Relaxed crystal structures

CsAsF4 (C2), relaxed in r2SCAN+rVV10:
{"group": "C2", "cell": {"a": 8.328, "b": 4.885, "c": 6.673, "beta": 115.69}, "sites": [["As", "2a", 0, 0, 0], ["Cs", "2b", 0, 0.4619, 0.5], ["F", "4c", 0.1588, 0.7554, 1.0103], ["F", "4c", 0.1001, 0.9553, 0.3166]]}

KAsF4 (C2), relaxed in r2SCAN+rVV10:
{"group": "C2", "cell": {"a": 7.982, "b": 4.377, "c": 6.458, "beta": 120.81}, "sites": [["As", "2a", 0, 0, 0], ["K", "2b", 0, 0.4473, 0.5], ["F", "4c", 0.1762, 0.723, 0.0452], ["F", "4c", 0.0983, 0.9467, 0.3388]]}

KAs2F7 (Imm2), relaxed in r2SCAN+rVV10:
{"group": "Imm2", "cell": {"a": 6.885, "b": 10.806, "c": 4.176}, "sites": [["K", "2a", 0, 0, 0], ["As", "4d", 0, 0.3114, 0.3163], ["F", "2b", 0, 0.5, 0.2055], ["F", "4d", 0, 0.1579, 0.5146], ["F", "8e", 0.1878, 0.353, 0.5796]]}

NaAs2F7 (Imm2), relaxed in r2SCAN+rVV10:
{"group": "Imm2", "cell": {"a": 6.617, "b": 10.202, "c": 3.998}, "sites": [["Na", "2a", 0, 0, 0], ["As", "4d", 0, 0.3071, 0.2931], ["F", "2b", 0, 0.5, 0.1482], ["F", "4d", 0, 0.1466, 0.5235], ["F", "8e", 0.1949, 0.3583, 0.5639]]}

LiAs2F7 (Cm), relaxed in r2SCAN+rVV10:
{"group": "Im", "cell": {"a": 6.888, "b": 10.006, "c": 4.102, "beta": 93.82}, "sites": [["Li", "2a", 0.11, 0, 0.88], ["As", "4b", -0.0619, 0.2949, 0.4331], ["F", "2a", 0.8748, 0.5, 0.2776], ["F", "4b", -0.0376, 0.1396, 0.6697], ["F", "4b", 0.1213, 0.3634, 0.6927], ["F", "4b", 0.7478, 0.3416, 0.6839]]}

LiAs2F7 (Imm2), relaxed in r2SCAN+rVV10:
{"group": "Imm2", "cell": {"a": 5.657, "b": 10.201, "c": 4.7}, "sites": [["Li", "2a", 0, 0, 0], ["As", "4d", 0, 0.3096, 0.5105], ["F", "2b", 0, 0.5, 0.3474], ["F", "4d", 0, 0.1612, 0.7469], ["F", "8e", 0.2282, 0.3724, 0.7278]]}

CuAs2F7 (Cm), relaxed in r2SCAN+rVV10:
{"group": "Im", "cell": {"a": 7.107, "b": 10.268, "c": 4.087, "beta": 91.28}, "sites": [["Cu", "2a", 0.1, 0, 0.9], ["As", "4b", 0.8876, 0.2915, 0.1393], ["F", "2a", 0.8607, 0.5, 0.2904], ["F", "4b", 0.8882, 0.1343, 0.9253], ["F", "4b", 0.061, 0.3476, 0.8818], ["F", "4b", 0.7025, 0.3405, 0.8668]]}

CuF (F-43m), relaxed in r2SCAN+rVV10:
{"group": "F-43m", "cell": {"a": 4.754}, "sites": [["Cu", "4a", 0, 0, 0], ["F", "4c", 0.25, 0.25, 0.25]]}

NaAs2F7 (Pnnm), relaxed in r2SCAN+rVV10:
{"group": "Pnnm", "cell": {"a": 4.478, "b": 10.859, "c": 5.972}, "sites": [["Na", "2a", 0, 0, 0], ["As", "4g", 0.1278, 0.3172, 0], ["F", "2c", 0, 0.5, 0], ["F", "4g", 0.3378, 0.17, 0], ["F", "8h", 0.8715, 0.133, 0.2864]]}

NaAs2F7 (Pmmn), relaxed in r2SCAN+rVV10:
{"group": "Pmmn", "origin": 2, "cell": {"a": 6.899, "b": 10.218, "c": 3.876}, "sites": [["Na", "2a", 0.25, 0.25, 0.1906], ["As", "4e", 0.25, 0.5577, 0.4851], ["F", "2b", 0.25, 0.75, 0.3456], ["F", "4e", 0.25, 0.107, 0.7082], ["F", "8g", 0.0616, 0.6045, 0.7654]]}
